Relaxed structures from a DFT study of these cases:
- a single Rh adatom on α-cristobalite SiO2(101) with 4.9 single silanols per nm²
- a 2-atom Rh cluster on α-cristobalite SiO2(101) with 4.9 single silanols per nm²
- a 3-atom Rh cluster on α-cristobalite SiO2(101) with 4.9 single silanols per nm²
- a 4-atom Rh cluster on α-cristobalite SiO2(101) with 4.9 single silanols per nm²
- a 5-atom Rh cluster on α-cristobalite SiO2(101) with 4.9 single silanols per nm²
- a 6-atom Rh cluster on α-cristobalite SiO2(101) with 4.9 single silanols per nm²

They can include metastable forms and reference structures, such as a clean host or a free molecule. Learned potentials proposed many of the starting structures, and made any amorphous part.

A slab (H16O64Rh4Si32, net moment 4 μB), relaxed in r2SCAN+rVV10 with the first 40 atoms held:
116
Lattice="12.8567 0 0 -2.0524 12.6918 0 0 0 26.8" pbc="T T F"
H 7.08 2.814 2
H 3.353 5.987 2
H -0.375 9.16 2
H 8.755 12.333 2
H 1.73 0.184 2.474
H 10.859 3.357 2.474
H 7.132 6.53 2.474
H 3.405 9.703 2.474
O 5.86 1.102 3.332
O 2.133 4.275 3.332
O 11.262 7.448 3.332
O 7.535 10.621 3.332
Si 6.589 2.542 3.355
Si 2.862 5.715 3.355
Si -0.866 8.888 3.355
Si 8.264 12.061 3.355
Si 2.254 0.294 3.843
O 9.267 0.518 3.774
Si 11.383 3.467 3.843
O 5.539 3.691 3.774
Si 7.656 6.64 3.843
O 1.812 6.864 3.774
Si 3.929 9.813 3.843
O 10.941 10.037 3.774
O 0 2.816 3.898
O 9.129 5.989 3.898
O 5.402 9.162 3.898
O 1.675 12.335 3.898
Si 5.232 0.017 4.345
O 2.383 1.84 4.29
Si 1.505 3.19 4.345
O 11.512 5.013 4.29
Si 10.634 6.363 4.345
O 7.785 8.186 4.29
Si 6.907 9.536 4.345
O 4.058 11.359 4.29
O 7.806 2.578 4.414
O 4.078 5.75 4.414
O 0.351 8.923 4.414
O 9.48 12.096 4.414
Si 1.645 8.063 4.844
Si 10.783 11.242 4.845
Si 9.105 1.719 4.855
O 10.408 2.672 4.864
Si 5.375 4.893 4.855
O 6.68 5.846 4.864
O 2.953 9.014 4.866
O -0.771 12.194 4.864
O 5.247 0.651 5.83
O 1.548 3.844 5.815
O 10.654 6.987 5.833
O 6.946 10.112 5.86
O 1.388 7.464 6.314
O 8.916 1.15 6.358
O 5.174 4.335 6.358
O 10.598 10.692 6.351
O 0.137 2.09 7.152
Si 0.88 3.528 7.24
O 9.19 5.295 7.218
Si 4.647 0.364 7.297
Si 10.009 6.69 7.278
O 5.533 8.447 7.335
Si 6.33 9.852 7.33
O 1.905 11.591 7.29
O -0.196 4.663 7.613
O 3.588 1.517 7.688
O 9.026 7.913 7.666
O 5.334 11.075 7.68
Si 1.936 7.575 7.829
Si 9.43 1.338 7.884
Si 5.667 4.497 7.893
O 3.41 6.927 7.912
Si -1.716 10.891 7.861
O -0.242 10.27 8.026
O 10.913 0.731 8.075
O 7.136 3.859 8.077
O 2.1 9.132 8.24
Si 12.454 1.114 8.329
O 9.531 2.899 8.289
O -1.601 12.44 8.299
O 5.845 0.423 8.382
O 2.034 3.533 8.37
Si 8.667 4.263 8.362
O 5.781 6.043 8.352
O 11.164 6.631 8.4
Si 4.883 7.39 8.378
Si 1.308 10.526 8.363
O 7.49 9.832 8.469
Si 3.354 2.7 8.775
O 4.637 3.677 8.832
Si -0.365 5.797 8.767
O 0.945 6.725 8.766
Si 8.879 9.065 8.787
O 10.091 10.126 8.816
Si 5.089 12.237 8.78
O 8.425 0.524 8.856
O -0.21 1.882 9.763
O 8.796 4.966 9.823
O 4.876 8.107 9.837
O 1.528 11.212 9.854
H 0.65 1.758 10.188
O 2.976 2.091 10.235
H -0.46 3.995 10.153
O -0.665 4.946 10.155
H 9.674 5.007 10.22
H 2.449 11.251 10.16
O 4.685 11.577 10.214
O 8.934 8.436 10.3
H 4.13 7.908 10.424
H 8.429 7.638 10.489
H 5.156 10.786 10.494
H 3.621 1.561 10.706
Rh 11.256 8.436 11.042
Rh 0.272 9.769 11.181
Rh -0.313 6.573 11.712
Rh 1.474 7.993 12.06

A slab (H16O64Rh4Si32), relaxed in r2SCAN+rVV10 with the first 40 atoms held:
116
Lattice="12.8567 0 0 -2.0524 12.6918 0 0 0 26.8" pbc="T T F"
H 7.08 2.814 2
H 3.353 5.987 2
H -0.375 9.16 2
H 8.755 12.333 2
H 1.73 0.184 2.474
H 10.859 3.357 2.474
H 7.132 6.53 2.474
H 3.405 9.703 2.474
O 5.86 1.102 3.332
O 2.133 4.275 3.332
O 11.262 7.448 3.332
O 7.535 10.621 3.332
Si 6.589 2.542 3.355
Si 2.862 5.715 3.355
Si -0.866 8.888 3.355
Si 8.264 12.061 3.355
Si 2.254 0.294 3.843
O 9.267 0.518 3.774
Si 11.383 3.467 3.843
O 5.539 3.691 3.774
Si 7.656 6.64 3.843
O 1.812 6.864 3.774
Si 3.929 9.813 3.843
O 10.941 10.037 3.774
O 0 2.816 3.898
O 9.129 5.989 3.898
O 5.402 9.162 3.898
O 1.675 12.335 3.898
Si 5.232 0.017 4.345
O 2.383 1.84 4.29
Si 1.505 3.19 4.345
O 11.512 5.013 4.29
Si 10.634 6.363 4.345
O 7.785 8.186 4.29
Si 6.907 9.536 4.345
O 4.058 11.359 4.29
O 7.806 2.578 4.414
O 4.078 5.75 4.414
O 0.351 8.923 4.414
O 9.48 12.096 4.414
Si 5.374 4.896 4.844
Si 1.645 8.066 4.843
Si 9.105 1.718 4.857
O 10.407 2.675 4.866
O 6.686 5.839 4.869
O 2.955 9.012 4.867
Si 10.779 11.237 4.854
O -0.774 12.193 4.863
O 5.244 0.653 5.832
O 1.551 3.845 5.812
O 10.675 6.966 5.846
O 6.98 10.158 5.828
O 1.392 7.483 6.328
O 10.59 10.661 6.348
O 8.919 1.157 6.363
O 5.139 4.349 6.35
O 0.191 2.082 7.198
Si 4.678 0.339 7.313
Si 0.946 3.508 7.26
O 9.356 5.263 7.338
Si 10.107 6.698 7.33
O 5.716 8.376 7.26
Si 6.407 9.841 7.301
O 1.891 11.594 7.275
O -0.112 4.67 7.65
O 9.081 7.869 7.73
O 5.322 10.982 7.658
O 3.632 1.49 7.752
Si 5.714 4.47 7.847
O 3.521 7.021 7.787
Si 2.044 7.648 7.796
Si 9.446 1.277 7.892
O 7.193 3.849 7.918
Si -1.701 10.826 7.86
O 10.947 0.708 8.033
O -0.23 10.179 7.983
Si 12.489 1.062 8.336
O 2.141 3.543 8.337
Si 4.99 7.415 8.341
O 2.15 9.18 8.257
O -1.574 12.385 8.268
O 5.896 0.355 8.373
O 9.512 2.823 8.379
Si 8.7 4.214 8.372
O 5.777 5.983 8.434
O 11.32 6.705 8.412
O 7.585 9.901 8.398
Si 1.292 10.549 8.366
Si -0.223 5.844 8.747
O 8.463 0.418 8.84
Si 3.413 2.671 8.832
O 1.092 6.799 8.817
Si 8.891 9.046 8.84
Si 5.117 12.134 8.78
O 4.749 3.625 8.852
O 10.155 10.05 8.852
O -0.21 1.785 9.79
O 8.76 4.95 9.826
O 5.029 8.2 9.756
O 1.344 11.162 9.857
H 0.643 1.673 10.23
H 2.196 11.389 10.244
O 4.783 11.445 10.209
O 3.141 2.063 10.302
O -0.208 5.205 10.259
O 8.725 8.423 10.317
H 5.018 10.511 10.293
H -0.508 4.297 10.383
H 8.504 7.49 10.388
H 4.737 7.604 10.513
H 8.536 4.442 10.609
Rh 4.463 5.145 10.632
Rh 2.069 5.663 10.792
H 3.233 2.787 10.978
Rh 3.647 6.766 12.278
Rh 3.189 4.462 12.594

A slab (H16O64Rh4Si32), relaxed in r2SCAN+rVV10 with the first 40 atoms held:
116
Lattice="12.8567 0 0 -2.0524 12.6918 0 0 0 26.8" pbc="T T F"
H 7.08 2.814 2
H 3.353 5.987 2
H -0.375 9.16 2
H 8.755 12.333 2
H 1.73 0.184 2.474
H 10.859 3.357 2.474
H 7.132 6.53 2.474
H 3.405 9.703 2.474
O 5.86 1.102 3.332
O 2.133 4.275 3.332
O 11.262 7.448 3.332
O 7.535 10.621 3.332
Si 6.589 2.542 3.355
Si 2.862 5.715 3.355
Si -0.866 8.888 3.355
Si 8.264 12.061 3.355
Si 2.254 0.294 3.843
O 9.267 0.518 3.774
Si 11.383 3.467 3.843
O 5.539 3.691 3.774
Si 7.656 6.64 3.843
O 1.812 6.864 3.774
Si 3.929 9.813 3.843
O 10.941 10.037 3.774
O 0 2.816 3.898
O 9.129 5.989 3.898
O 5.402 9.162 3.898
O 1.675 12.335 3.898
Si 5.232 0.017 4.345
O 2.383 1.84 4.29
Si 1.505 3.19 4.345
O 11.512 5.013 4.29
Si 10.634 6.363 4.345
O 7.785 8.186 4.29
Si 6.907 9.536 4.345
O 4.058 11.359 4.29
O 7.806 2.578 4.414
O 4.078 5.75 4.414
O 0.351 8.923 4.414
O 9.48 12.096 4.414
Si 5.374 4.891 4.849
Si 1.653 8.068 4.841
Si 9.106 1.719 4.853
O 10.406 2.678 4.864
O 6.68 5.843 4.866
O 2.954 9.022 4.863
Si 10.778 11.238 4.854
O -0.776 12.192 4.862
O 5.28 0.658 5.821
O 1.514 3.834 5.828
O 10.663 6.966 5.845
O 6.914 10.186 5.822
O 5.144 4.312 6.339
O 1.475 7.467 6.325
O 10.577 10.66 6.349
O 8.931 1.148 6.354
O 1.728 11.732 7.238
Si 4.62 0.419 7.269
O 0.141 2.125 7.256
Si 0.891 3.557 7.286
O 9.201 5.331 7.298
Si 10.015 6.73 7.3
O 5.575 8.491 7.289
Si 6.302 9.943 7.292
O 3.624 1.648 7.589
O 9.021 7.951 7.641
O -0.155 4.733 7.678
O 5.255 11.107 7.672
Si 2.018 7.728 7.825
Si 9.426 1.331 7.885
Si 5.675 4.477 7.857
Si -1.742 10.834 7.869
O 7.133 3.805 8.006
O 3.472 7.055 8.022
O -0.273 10.193 8.029
O 10.906 0.729 8.103
O 2.154 9.3 8.132
O 5.848 6.038 8.248
O 9.524 2.894 8.299
Si 5.008 7.408 8.345
Si 1.254 10.636 8.337
O -1.623 12.395 8.271
O 5.778 0.412 8.394
Si 12.453 1.081 8.38
O 2.063 3.607 8.397
Si 8.647 4.245 8.357
O 11.174 6.708 8.435
O 7.499 9.979 8.374
O 8.39 0.546 8.837
Si 3.377 2.735 8.759
Si -0.32 5.915 8.764
O 0.927 6.961 8.759
Si 8.793 9.098 8.765
Si 5.049 12.26 8.804
O 4.647 3.735 8.86
O 10.092 10.052 8.851
O -0.215 1.759 9.848
O 8.78 4.965 9.813
O 1.497 11.288 9.799
O 5.157 8.033 9.86
H 0.686 1.75 10.2
O 3.025 1.99 10.161
H 6.05 8.196 10.2
O 8.394 8.413 10.186
H 3.424 1.128 10.324
O -0.277 5.381 10.301
O 4.881 11.633 10.284
H -0.455 4.455 10.492
H 8.886 7.633 10.461
H 1.779 10.592 10.518
H 8.58 4.443 10.592
H 4 11.331 10.554
Rh 1.578 7.19 10.945
Rh 3.363 8.825 10.975
Rh 1.203 9.323 12.035
Rh 2.69 7.763 13.029

A slab (H16O64Rh4Si32), relaxed in r2SCAN+rVV10 with the first 40 atoms held:
116
Lattice="12.8567 0 0 -2.0524 12.6918 0 0 0 26.8" pbc="T T F"
H 7.08 2.814 2
H 3.353 5.987 2
H -0.375 9.16 2
H 8.755 12.333 2
H 1.73 0.184 2.474
H 10.859 3.357 2.474
H 7.132 6.53 2.474
H 3.405 9.703 2.474
O 5.86 1.102 3.332
O 2.133 4.275 3.332
O 11.262 7.448 3.332
O 7.535 10.621 3.332
Si 6.589 2.542 3.355
Si 2.862 5.715 3.355
Si -0.866 8.888 3.355
Si 8.264 12.061 3.355
Si 2.254 0.294 3.843
O 9.267 0.518 3.774
Si 11.383 3.467 3.843
O 5.539 3.691 3.774
Si 7.656 6.64 3.843
O 1.812 6.864 3.774
Si 3.929 9.813 3.843
O 10.941 10.037 3.774
O 0 2.816 3.898
O 9.129 5.989 3.898
O 5.402 9.162 3.898
O 1.675 12.335 3.898
Si 5.232 0.017 4.345
O 2.383 1.84 4.29
Si 1.505 3.19 4.345
O 11.512 5.013 4.29
Si 10.634 6.363 4.345
O 7.785 8.186 4.29
Si 6.907 9.536 4.345
O 4.058 11.359 4.29
O 7.806 2.578 4.414
O 4.078 5.75 4.414
O 0.351 8.923 4.414
O 9.48 12.096 4.414
Si 5.38 4.893 4.846
Si 1.651 8.067 4.84
Si 9.103 1.718 4.851
O 10.408 2.671 4.866
O 6.68 5.851 4.866
O 2.954 9.02 4.868
Si 10.781 11.237 4.853
O -0.775 12.197 4.864
O 5.248 0.672 5.826
O 1.498 3.837 5.822
O 10.659 7.015 5.821
O 6.937 10.148 5.836
O 8.89 1.127 6.338
O 5.201 4.302 6.336
O 1.466 7.46 6.33
O 10.618 10.649 6.347
Si 4.656 0.408 7.303
O 0.125 2.191 7.333
Si 0.909 3.603 7.305
O 9.356 5.317 7.309
Si 10.071 6.767 7.303
O 5.534 8.51 7.35
Si 6.335 9.916 7.311
O 1.849 11.671 7.273
O 5.32 11.124 7.648
O 3.623 1.572 7.732
O -0.078 4.812 7.705
O 9.028 7.941 7.679
Si 9.464 1.302 7.842
Si 5.786 4.495 7.834
Si 2.026 7.685 7.821
Si -1.703 10.85 7.865
O 10.927 0.629 7.961
O 7.258 3.866 7.986
O 3.472 6.987 8.061
O -0.225 10.224 8.056
O 9.633 2.86 8.227
O 5.889 6.055 8.228
O 2.182 9.239 8.193
O -1.583 12.415 8.247
O 2.15 3.631 8.336
O 5.852 0.443 8.392
Si 12.435 1.066 8.357
Si 8.784 4.229 8.368
O 11.276 6.828 8.378
Si 5.019 7.4 8.405
O 7.519 9.941 8.407
Si 1.312 10.597 8.364
Si 3.452 2.804 8.767
O 4.786 3.699 8.818
Si -0.304 5.955 8.834
Si 8.85 9.098 8.809
O 10.128 10.084 8.844
Si 5.105 12.264 8.776
O 8.449 0.543 8.852
O 1.017 6.934 8.861
O 12.554 1.728 9.835
O 8.848 4.813 9.877
O 5.182 8.021 9.899
O 1.485 11.184 9.865
H 2.38 11.178 10.228
O 4.741 11.589 10.212
O 3.13 2.264 10.292
H 9.714 4.952 10.278
O -0.615 5.37 10.301
O 8.698 8.492 10.299
Rh 2.595 6.341 10.482
H 7.917 7.959 10.475
H 5.231 10.805 10.478
H 12.456 1.162 10.603
H 4.743 7.451 10.59
H 3.8 1.724 10.724
H 0.168 5.215 10.886
Rh 2.428 4.093 11.47
Rh 4.07 5.646 12.297
Rh 1.761 6.076 12.726

A slab (H16O64Rh4Si32), relaxed in r2SCAN+rVV10 with the first 40 atoms held:
116
Lattice="12.8567 0 0 -2.0524 12.6918 0 0 0 26.8" pbc="T T F"
H 7.08 2.814 2
H 3.353 5.987 2
H -0.375 9.16 2
H 8.755 12.333 2
H 1.73 0.184 2.474
H 10.859 3.357 2.474
H 7.132 6.53 2.474
H 3.405 9.703 2.474
O 5.86 1.102 3.332
O 2.133 4.275 3.332
O 11.262 7.448 3.332
O 7.535 10.621 3.332
Si 6.589 2.542 3.355
Si 2.862 5.715 3.355
Si -0.866 8.888 3.355
Si 8.264 12.061 3.355
Si 2.254 0.294 3.843
O 9.267 0.518 3.774
Si 11.383 3.467 3.843
O 5.539 3.691 3.774
Si 7.656 6.64 3.843
O 1.812 6.864 3.774
Si 3.929 9.813 3.843
O 10.941 10.037 3.774
O 0 2.816 3.898
O 9.129 5.989 3.898
O 5.402 9.162 3.898
O 1.675 12.335 3.898
Si 5.232 0.017 4.345
O 2.383 1.84 4.29
Si 1.505 3.19 4.345
O 11.512 5.013 4.29
Si 10.634 6.363 4.345
O 7.785 8.186 4.29
Si 6.907 9.536 4.345
O 4.058 11.359 4.29
O 7.806 2.578 4.414
O 4.078 5.75 4.414
O 0.351 8.923 4.414
O 9.48 12.096 4.414
Si 10.778 11.24 4.841
Si 9.106 1.718 4.851
O 10.407 2.677 4.866
Si 5.376 4.891 4.853
O 6.681 5.844 4.867
Si 1.653 8.066 4.85
O 2.953 9.023 4.866
O -0.773 12.191 4.868
O 5.269 0.616 5.842
O 1.518 3.846 5.824
O 10.624 7.015 5.817
O 6.944 10.189 5.82
O 8.931 1.128 6.342
O 5.172 4.308 6.346
O 1.474 7.487 6.347
O 10.575 10.651 6.335
Si 4.669 0.372 7.318
O 0.192 2.117 7.251
Si 0.932 3.555 7.299
O 9.288 5.336 7.327
Si 10.054 6.759 7.303
O 5.634 8.461 7.268
Si 6.347 9.914 7.292
O 1.805 11.663 7.347
O 3.66 1.584 7.654
O -0.12 4.699 7.741
O 9.049 7.948 7.717
O 5.295 11.078 7.673
Si -1.72 10.85 7.83
Si 9.469 1.318 7.858
Si 5.728 4.474 7.858
Si 2.044 7.668 7.854
O 10.949 0.694 8.035
O 7.197 3.814 7.995
O 3.524 7.056 8.004
O -0.272 10.147 8.031
O 9.594 2.881 8.248
O -1.567 12.396 8.242
O 5.888 6.029 8.264
O 11.306 6.789 8.314
O 2.136 9.223 8.275
O 5.85 0.382 8.419
Si 12.481 1.074 8.356
O 2.131 3.591 8.38
Si 8.716 4.232 8.357
Si 5.055 7.411 8.361
O 7.539 9.963 8.38
Si 1.262 10.572 8.409
O 8.445 0.55 8.835
Si 3.431 2.721 8.782
Si -0.266 5.939 8.775
O 1.055 6.847 8.827
Si 8.819 9.096 8.839
Si 5.131 12.232 8.809
O 4.718 3.701 8.858
O 10.136 10.078 8.863
O -0.245 1.725 9.839
O 8.883 4.893 9.835
O 5.154 8.057 9.848
O 1.371 11.226 9.891
H 0.641 1.762 10.22
O 3.066 2.038 10.212
H 6.029 8.127 10.249
O -0.509 5.374 10.301
O 8.501 8.514 10.307
O 5.023 11.606 10.293
H 3.496 1.206 10.436
H 11.946 4.503 10.395
H 4.503 10.806 10.406
Rh -1.142 9.429 10.471
H 8.458 4.469 10.583
H 0.965 10.648 10.59
H 9.287 8.349 10.887
Rh 11.558 7.184 11.481
Rh 0.347 8.747 12.279
Rh 10.899 9.18 12.727

A slab (H16O64Rh4Si32, net moment 4 μB), relaxed in r2SCAN+rVV10 with the first 40 atoms held:
116
Lattice="12.8567 0 0 -2.0524 12.6918 0 0 0 26.8" pbc="T T F"
H 7.08 2.814 2
H 3.353 5.987 2
H -0.375 9.16 2
H 8.755 12.333 2
H 1.73 0.184 2.474
H 10.859 3.357 2.474
H 7.132 6.53 2.474
H 3.405 9.703 2.474
O 5.86 1.102 3.332
O 2.133 4.275 3.332
O 11.262 7.448 3.332
O 7.535 10.621 3.332
Si 6.589 2.542 3.355
Si 2.862 5.715 3.355
Si -0.866 8.888 3.355
Si 8.264 12.061 3.355
Si 2.254 0.294 3.843
O 9.267 0.518 3.774
Si 11.383 3.467 3.843
O 5.539 3.691 3.774
Si 7.656 6.64 3.843
O 1.812 6.864 3.774
Si 3.929 9.813 3.843
O 10.941 10.037 3.774
O 0 2.816 3.898
O 9.129 5.989 3.898
O 5.402 9.162 3.898
O 1.675 12.335 3.898
Si 5.232 0.017 4.345
O 2.383 1.84 4.29
Si 1.505 3.19 4.345
O 11.512 5.013 4.29
Si 10.634 6.363 4.345
O 7.785 8.186 4.29
Si 6.907 9.536 4.345
O 4.058 11.359 4.29
O 7.806 2.578 4.414
O 4.078 5.75 4.414
O 0.351 8.923 4.414
O 9.48 12.096 4.414
Si 9.108 1.722 4.846
Si 10.773 11.234 4.837
O 10.412 2.674 4.866
Si 5.377 4.892 4.857
O 6.682 5.842 4.865
Si 1.647 8.066 4.851
O 2.952 9.02 4.867
O -0.777 12.19 4.866
O 1.538 3.814 5.833
O 10.637 7.023 5.825
O 6.95 10.194 5.807
O 5.295 0.603 5.858
O 1.429 7.501 6.349
O 10.526 10.593 6.289
O 8.928 1.161 6.35
O 5.181 4.321 6.359
O 5.598 8.438 7.205
Si 4.702 0.328 7.332
O 0.248 2.093 7.338
Si 0.964 3.541 7.31
O 9.323 5.309 7.252
Si 10.061 6.76 7.314
Si 6.366 9.864 7.268
O 1.839 11.623 7.312
O 5.311 11.045 7.639
O 3.699 1.536 7.704
O -0.085 4.694 7.706
O 9.068 7.899 7.827
Si 11.12 10.73 7.777
Si 9.483 1.349 7.857
Si 5.729 4.498 7.877
O 3.481 7.024 7.943
Si 2.002 7.642 7.855
O -0.253 10.088 7.85
O 10.96 0.721 8.013
O 7.214 3.881 8.018
O -1.557 12.305 8.133
Si 12.514 0.967 8.335
O 9.597 2.899 8.294
Si 8.741 4.27 8.344
O 5.833 6.046 8.31
Si 4.994 7.432 8.329
O 2.115 9.187 8.331
O 7.54 9.915 8.346
Si 1.221 10.532 8.326
O 2.168 3.591 8.386
O 11.284 6.734 8.374
O 5.86 0.284 8.474
O 8.455 0.558 8.824
Si 3.457 2.707 8.793
Si -0.285 5.879 8.792
O 1.027 6.821 8.85
O 10.165 9.964 8.812
Si 5.193 12.186 8.769
O 4.748 3.672 8.869
Si 8.73 9.01 9.021
O 8.828 4.957 9.827
O 5.041 8.155 9.784
O 1.236 11.238 9.801
O -0.161 1.49 9.901
H 7.997 6.881 10.001
O 7.698 7.806 9.989
H 5.954 8.084 10.142
H 0.759 1.613 10.189
O 3.04 2.048 10.227
H 9.7 4.98 10.239
O -0.651 5.282 10.261
H 4.866 10.58 10.295
O 5.231 11.476 10.262
H 3.503 1.248 10.492
H 1.105 10.671 10.566
H 0.005 4.76 10.726
Rh 10.693 10.566 11.056
Rh 7.484 11.351 11.095
Rh 9.453 12.534 11.071
Rh 8.682 9.292 11.242

A slab (H16O64Rh4Si32, net moment 2 μB), relaxed in r2SCAN+rVV10 with the first 40 atoms held:
116
Lattice="12.8567 0 0 -2.0524 12.6918 0 0 0 26.8" pbc="T T F"
H 7.08 2.814 2
H 3.353 5.987 2
H -0.375 9.16 2
H 8.755 12.333 2
H 1.73 0.184 2.474
H 10.859 3.357 2.474
H 7.132 6.53 2.474
H 3.405 9.703 2.474
O 5.86 1.102 3.332
O 2.133 4.275 3.332
O 11.262 7.448 3.332
O 7.535 10.621 3.332
Si 6.589 2.542 3.355
Si 2.862 5.715 3.355
Si -0.866 8.888 3.355
Si 8.264 12.061 3.355
Si 2.254 0.294 3.843
O 9.267 0.518 3.774
Si 11.383 3.467 3.843
O 5.539 3.691 3.774
Si 7.656 6.64 3.843
O 1.812 6.864 3.774
Si 3.929 9.813 3.843
O 10.941 10.037 3.774
O 0 2.816 3.898
O 9.129 5.989 3.898
O 5.402 9.162 3.898
O 1.675 12.335 3.898
Si 5.232 0.017 4.345
O 2.383 1.84 4.29
Si 1.505 3.19 4.345
O 11.512 5.013 4.29
Si 10.634 6.363 4.345
O 7.785 8.186 4.29
Si 6.907 9.536 4.345
O 4.058 11.359 4.29
O 7.806 2.578 4.414
O 4.078 5.75 4.414
O 0.351 8.923 4.414
O 9.48 12.096 4.414
Si 9.104 1.721 4.848
Si 5.376 4.894 4.838
Si 1.655 8.071 4.829
O 10.411 2.667 4.867
O 6.676 5.85 4.867
O 2.954 9.03 4.86
Si 10.781 11.236 4.86
O -0.773 12.193 4.864
O 5.215 0.637 5.848
O 1.469 3.86 5.81
O 10.739 6.973 5.841
O 6.909 10.104 5.858
O 8.887 1.143 6.341
O 5.178 4.277 6.318
O 1.481 7.446 6.28
O 10.609 10.674 6.368
O 0.325 2.005 7.245
O 9.369 5.229 7.183
Si 4.7 0.307 7.343
Si 0.936 3.51 7.289
Si 10.146 6.648 7.31
O 1.951 11.546 7.339
Si 6.374 9.865 7.358
O 5.587 8.457 7.481
O 9.079 7.826 7.646
O 5.367 11.06 7.743
Si 9.509 1.303 7.826
Si 5.813 4.421 7.793
Si 1.985 7.546 7.804
O 10.983 0.654 7.876
O 3.638 1.413 7.871
O 7.283 3.79 7.883
O -0.143 4.539 7.857
O 3.477 6.898 7.921
Si -1.689 10.773 7.89
O -0.201 10.169 8.014
O 5.912 5.973 8.23
O 2.179 9.095 8.243
Si 12.49 1.008 8.315
O 9.658 2.843 8.275
O 2.235 3.576 8.251
Si 8.788 4.21 8.299
O 5.93 0.396 8.387
Si 4.966 7.267 8.367
O 7.609 9.896 8.396
Si 1.339 10.462 8.385
O -1.598 12.315 8.382
O 11.232 6.617 8.497
O 0.901 6.768 8.639
Si 3.494 2.745 8.762
O 4.855 3.597 8.802
Si 8.883 8.965 8.773
Si 5.186 12.254 8.817
O 8.547 0.504 8.854
O 10.18 9.929 8.853
Si -0.327 5.716 9.013
O 12.453 1.747 9.778
O 8.813 4.896 9.769
O 1.445 11.036 9.906
H 11.64 3.671 10.029
O 4.953 7.678 9.987
O 11.464 4.621 10.147
H 9.722 4.852 10.143
O 8.51 8.271 10.199
H 0.364 1.65 10.348
O 3.077 2.464 10.346
H 8.796 7.356 10.302
H 2.326 11.032 10.297
O 4.851 11.681 10.304
H 5.828 7.812 10.378
H 3.7 2.012 10.923
Rh 2.447 4.659 10.944
H 5.585 11.393 10.85
Rh 0.268 5.466 11.189
Rh 3.289 6.762 11.212
Rh 1.198 7.569 11.636

A slab (H16O64Rh4Si32), relaxed in r2SCAN+rVV10 with the first 40 atoms held:
116
Lattice="12.8567 0 0 -2.0524 12.6918 0 0 0 26.8" pbc="T T F"
H 7.08 2.814 2
H 3.353 5.987 2
H -0.375 9.16 2
H 8.755 12.333 2
H 1.73 0.184 2.474
H 10.859 3.357 2.474
H 7.132 6.53 2.474
H 3.405 9.703 2.474
O 5.86 1.102 3.332
O 2.133 4.275 3.332
O 11.262 7.448 3.332
O 7.535 10.621 3.332
Si 6.589 2.542 3.355
Si 2.862 5.715 3.355
Si -0.866 8.888 3.355
Si 8.264 12.061 3.355
Si 2.254 0.294 3.843
O 9.267 0.518 3.774
Si 11.383 3.467 3.843
O 5.539 3.691 3.774
Si 7.656 6.64 3.843
O 1.812 6.864 3.774
Si 3.929 9.813 3.843
O 10.941 10.037 3.774
O 0 2.816 3.898
O 9.129 5.989 3.898
O 5.402 9.162 3.898
O 1.675 12.335 3.898
Si 5.232 0.017 4.345
O 2.383 1.84 4.29
Si 1.505 3.19 4.345
O 11.512 5.013 4.29
Si 10.634 6.363 4.345
O 7.785 8.186 4.29
Si 6.907 9.536 4.345
O 4.058 11.359 4.29
O 7.806 2.578 4.414
O 4.078 5.75 4.414
O 0.351 8.923 4.414
O 9.48 12.096 4.414
Si 5.374 4.897 4.844
Si 1.645 8.066 4.843
Si 9.106 1.718 4.858
O 10.407 2.676 4.865
O 6.686 5.839 4.869
O 2.955 9.012 4.867
Si 10.78 11.238 4.855
O -0.774 12.193 4.862
O 5.241 0.653 5.833
O 1.549 3.847 5.81
O 10.676 6.966 5.846
O 6.982 10.156 5.829
O 5.135 4.349 6.348
O 1.391 7.482 6.327
O 10.595 10.662 6.35
O 8.923 1.158 6.364
O 0.199 2.075 7.195
Si 4.677 0.331 7.313
Si 0.947 3.504 7.257
O 9.363 5.262 7.34
Si 10.111 6.698 7.331
O 5.724 8.368 7.261
Si 6.41 9.836 7.301
O 1.897 11.581 7.269
O -0.118 4.659 7.653
O 9.084 7.868 7.731
O 5.324 10.974 7.66
O 3.625 1.475 7.759
Si 5.714 4.462 7.843
O 3.526 7.022 7.779
Si 2.045 7.64 7.795
Si 9.447 1.277 7.895
O 7.196 3.849 7.905
Si -1.699 10.827 7.863
O 10.949 0.713 8.04
O -0.228 10.182 7.99
Si 12.492 1.063 8.338
O 2.147 3.545 8.33
Si 4.991 7.412 8.342
O 2.144 9.169 8.266
O -1.575 12.385 8.273
O 5.896 0.347 8.37
O 9.51 2.822 8.386
Si 8.699 4.214 8.371
O 5.77 5.973 8.441
O 11.327 6.706 8.409
O 7.588 9.898 8.399
Si 1.297 10.544 8.367
Si -0.225 5.835 8.747
O 8.463 0.414 8.838
Si 3.413 2.665 8.831
O 4.759 3.605 8.846
O 1.101 6.775 8.812
Si 8.895 9.044 8.841
Si 5.118 12.129 8.778
O 10.157 10.048 8.853
O -0.2 1.793 9.788
O 8.748 4.952 9.824
O 5.034 8.195 9.757
O 1.363 11.166 9.855
H 0.659 1.694 10.219
H 2.221 11.379 10.235
O 4.782 11.441 10.207
O 3.125 2.075 10.304
O -0.214 5.199 10.26
O 8.736 8.421 10.319
H 5.021 10.509 10.295
H -0.512 4.29 10.383
H 8.469 7.501 10.39
H 4.746 7.587 10.515
H 8.525 4.444 10.607
Rh 4.499 5.152 10.607
Rh 2.091 5.605 10.737
H 3.2 2.816 10.967
Rh 3.617 6.777 12.22
Rh 3.233 4.46 12.568
